Relaxed structures: CsSnSb

In CsSnSb, every Sn atom was replaced by Ge, Cd or Pb. Each began in the structure of CsSnSb, and the atoms and the lattice relaxed within its symmetry.

CsSnSb (P63mc), relaxed in r2SCAN (VASP):
{"group": "P6_3mc", "cell": {"a": 4.507, "c": 14.303}, "sites": [["Cs", "2b", "1/3", "2/3", 0.0017], ["Sb", "2b", "1/3", "2/3", 0.3064], ["Sn", "2a", 0, 0, 0.2101]]}

CsSnSb (P63mc), relaxed in PBEsol (VASP):
{"group": "P6_3mc", "cell": {"a": 4.469, "c": 13.944}, "sites": [["Cs", "2b", "1/3", "2/3", 0.0012], ["Sb", "2b", "1/3", "2/3", 0.3081], ["Sn", "2a", 0, 0, 0.209]]}

CsSnSb (P63mc), relaxed in optPBE-vdW (VASP):
{"group": "P6_3mc", "cell": {"a": 4.574, "c": 14.241}, "sites": [["Cs", "2b", "1/3", "2/3", 0.0012], ["Sb", "2b", "1/3", "2/3", 0.3079], ["Sn", "2a", 0, 0, 0.2093]]}

CsSnSb (P63mc), relaxed in PBEsol+D3(BJ) (GPAW):
{"group": "P6_3mc", "cell": {"a": 4.381, "c": 13.702}, "sites": [["Cs", "2b", "1/3", "2/3", 0.002], ["Sb", "2b", "1/3", "2/3", 0.3089], ["Sn", "2a", 0, 0, 0.2074]]}

CsSnSb (P63mc), relaxed in TPSS (VASP):
{"group": "P6_3mc", "cell": {"a": 4.531, "c": 14.305}, "sites": [["Cs", "2b", "1/3", "2/3", 0.0012], ["Sb", "2b", "1/3", "2/3", 0.3071], ["Sn", "2a", 0, 0, 0.21]]}

CsSnSb (P63mc), relaxed in vdW-DF-C09 (SIESTA):
{"group": "P6_3mc", "cell": {"a": 4.492, "c": 13.854}, "sites": [["Cs", "2b", "1/3", "2/3", 0.0012], ["Sb", "2b", "1/3", "2/3", 0.3094], ["Sn", "2a", 0, 0, 0.2077]]}

CsGeSb (P63mc), relaxed in PBEsol (VASP):
{"group": "P6_3mc", "cell": {"a": 4.22, "c": 13.732}, "sites": [["Cs", "2b", "1/3", "2/3", 0.0094], ["Ge", "2a", 0, 0, 0.2078], ["Sb", "2b", "1/3", "2/3", 0.3011]]}

CsGeSb (P63mc), relaxed in PBEsol+D3(BJ) (GPAW):
{"group": "P6_3mc", "cell": {"a": 4.144, "c": 13.513}, "sites": [["Cs", "2b", "1/3", "2/3", 0.0096], ["Ge", "2a", 0, 0, 0.2066], ["Sb", "2b", "1/3", "2/3", 0.302]]}

CsGeSb (P63mc), relaxed in TPSS (VASP):
{"group": "P6_3mc", "cell": {"a": 4.282, "c": 14.031}, "sites": [["Cs", "2b", "1/3", "2/3", 0.0096], ["Ge", "2a", 0, 0, 0.2084], ["Sb", "2b", "1/3", "2/3", 0.3003]]}

CsCdSb (P63mc), unstable to distortion according to a learned potential, relaxed in PBEsol (VASP):
{"group": "P6_3mc", "cell": {"a": 4.83, "c": 12.926}, "sites": [["Cd", "2a", 0, 0, 0.2574], ["Cs", "2b", "1/3", "2/3", 0.9827], ["Sb", "2b", "1/3", "2/3", 0.2782]]}

CsCdSb (P63mc), unstable to distortion according to a learned potential, relaxed in PBEsol+D3(BJ) (GPAW):
{"group": "P6_3mc", "cell": {"a": 4.746, "c": 12.584}, "sites": [["Cd", "2a", 0, 0, 0.254], ["Cs", "2b", "1/3", "2/3", 0.9845], ["Sb", "2b", "1/3", "2/3", 0.2798]]}

CsCdSb (P63mc), unstable to distortion according to a learned potential, relaxed in TPSS (VASP):
{"group": "P6_3mc", "cell": {"a": 4.913, "c": 13.238}, "sites": [["Cd", "2a", 0, 0, 0.2592], ["Cs", "2b", "1/3", "2/3", 0.9817], ["Sb", "2b", "1/3", "2/3", 0.2774]]}

CsPbSb (P63mc), relaxed in PBEsol (VASP):
{"group": "P6_3mc", "cell": {"a": 4.61, "c": 13.68}, "sites": [["Cs", "2b", "1/3", "2/3", 0.9972], ["Pb", "2a", 0, 0, 0.2093], ["Sb", "2b", "1/3", "2/3", 0.3118]]}

CsPbSb (P63mc), relaxed in optPBE-vdW (VASP):
{"group": "P6_3mc", "cell": {"a": 4.724, "c": 13.962}, "sites": [["Cs", "2b", "1/3", "2/3", 0.9973], ["Pb", "2a", 0, 0, 0.2095], ["Sb", "2b", "1/3", "2/3", 0.3115]]}

CsPbSb (P63mc), relaxed in PBEsol+D3(BJ) (GPAW):
{"group": "P6_3mc", "cell": {"a": 4.511, "c": 13.402}, "sites": [["Cs", "2b", "1/3", "2/3", 0.9991], ["Pb", "2a", 0, 0, 0.2068], ["Sb", "2b", "1/3", "2/3", 0.3124]]}

CsPbSb (P63mc), relaxed in TPSS (VASP):
{"group": "P6_3mc", "cell": {"a": 4.698, "c": 14.008}, "sites": [["Cs", "2b", "1/3", "2/3", 0.9964], ["Pb", "2a", 0, 0, 0.2109], ["Sb", "2b", "1/3", "2/3", 0.3111]]}

CsPbSb (P63mc), relaxed in vdW-DF-C09 (SIESTA):
{"group": "P6_3mc", "cell": {"a": 4.628, "c": 13.556}, "sites": [["Cs", "2b", "1/3", "2/3", 0.9982], ["Pb", "2a", 0, 0, 0.2073], ["Sb", "2b", "1/3", "2/3", 0.3128]]}

CsGeSb (P63mc), held on the lattice of CsSnSb, relaxed in r2SCAN (VASP):
{"group": "P6_3mc", "cell": {"a": 4.508, "c": 14.298}, "sites": [["Cs", "2b", "1/3", "2/3", 0.0079], ["Ge", "2a", 0, 0, 0.212], ["Sb", "2b", "1/3", "2/3", 0.2985]]}

CsGeSb (P63mc), held on the lattice of CsSnSb, relaxed in PBEsol (VASP):
{"group": "P6_3mc", "cell": {"a": 4.469, "c": 13.944}, "sites": [["Cs", "2b", "1/3", "2/3", 0.0067], ["Ge", "2a", 0, 0, 0.2118], ["Sb", "2b", "1/3", "2/3", 0.2998]]}

CsGeSb (P63mc), held on the lattice of CsSnSb, relaxed in PBEsol+D3(BJ) (GPAW):
{"group": "P6_3mc", "cell": {"a": 4.381, "c": 13.702}, "sites": [["Cs", "2b", "1/3", "2/3", 0.0078], ["Ge", "2a", 0, 0, 0.2098], ["Sb", "2b", "1/3", "2/3", 0.3007]]}

CsGeSb (P63mc), held on the lattice of CsSnSb, relaxed in TPSS (VASP):
{"group": "P6_3mc", "cell": {"a": 4.532, "c": 14.303}, "sites": [["Cs", "2b", "1/3", "2/3", 0.0069], ["Ge", "2a", 0, 0, 0.2124], ["Sb", "2b", "1/3", "2/3", 0.299]]}
